Relaxed crystal structures

LiBaP (P-6m2), relaxed in HSEsol:
{"group": "P-6m2", "cell": {"a": 4.366, "c": 4.451}, "sites": [["Li", "1a", 0, 0, 0], ["Ba", "1d", "1/3", "2/3", 0.5], ["P", "1e", "2/3", "1/3", 0]]}

BaMg2P2 (I4/mmm), relaxed in r2SCAN:
{"group": "I4/mmm", "cell": {"a": 4.237, "c": 13.434}, "sites": [["Ba", "2a", 0, 0, 0], ["Mg", "4d", 0, 0.5, 0.25], ["P", "4e", 0, 0, 0.3597]]}

BaCd2P2 (I4/mmm), relaxed in HSEsol:
{"group": "I4/mmm", "cell": {"a": 4.213, "c": 13.492}, "sites": [["Ba", "2a", 0, 0, 0], ["Cd", "4d", 0, 0.5, 0.25], ["P", "4e", 0, 0, 0.3718]]}

LiBaScP2 (I-4m2), relaxed in HSEsol:
{"group": "I-4m2", "cell": {"a": 4.173, "c": 13.125}, "sites": [["Ba", "2a", 0, 0, 0], ["Li", "2c", 0, 0.5, 0.25], ["Sc", "2d", 0, 0.5, 0.75], ["P", "4e", 0, 0, 0.3593]]}

NaBaScP2 (I-4m2), relaxed in HSEsol:
{"group": "I-4m2", "cell": {"a": 4.319, "c": 13.32}, "sites": [["Ba", "2a", 0, 0, 0], ["Na", "2c", 0, 0.5, 0.25], ["Sc", "2d", 0, 0.5, 0.75], ["P", "4e", 0, 0, 0.3632]]}

LiBaYP2 (I-4m2), relaxed in HSEsol:
{"group": "I-4m2", "cell": {"a": 4.308, "c": 13.523}, "sites": [["Ba", "2a", 0, 0, 0], ["Li", "2c", 0, 0.5, 0.25], ["Y", "2d", 0, 0.5, 0.75], ["P", "4e", 0, 0, 0.3651]]}

NaBaAlP2 (Cmme), relaxed in HSEsol:
{"group": "Cmme", "cell": {"a": 5.781, "b": 13.084, "c": 6.344}, "sites": [["Al", "4a", 0.25, 0, 0], ["Na", "4b", 0.25, 0, 0.5], ["Ba", "4g", 0, 0.25, 0.7807], ["P", "8m", 0, 0.1091, 0.2004]]}

Ba2CaMg3P4 (P-4m2), relaxed in HSEsol:
{"group": "P-4m2", "cell": {"a": 4.305, "c": 13.351}, "sites": [["Mg", "1a", 0, 0, 0], ["Mg", "1b", 0.5, 0.5, 0], ["Mg", "1c", 0.5, 0.5, 0.5], ["Ca", "1d", 0, 0, 0.5], ["P", "2g", 0, 0.5, 0.1076], ["P", "2g", 0, 0.5, 0.3798], ["Ba", "2g", 0, 0.5, 0.7571]]}

Ba2AgP (Fm-3m), relaxed in HSEsol:
{"group": "Fm-3m", "cell": {"a": 7.834}, "sites": [["Ba", "8c", 0.25, 0.25, 0.25], ["Ag", "4a", 0, 0, 0], ["P", "4b", 0.5, 0.5, 0.5]]}

BaMg2P2 (P-3m1), relaxed in HSEsol:
{"group": "P-3m1", "cell": {"a": 4.337, "c": 7.512}, "sites": [["Ba", "1a", 0, 0, 0], ["Mg", "2d", "1/3", "2/3", 0.6234], ["P", "2d", "1/3", "2/3", 0.2752]]}
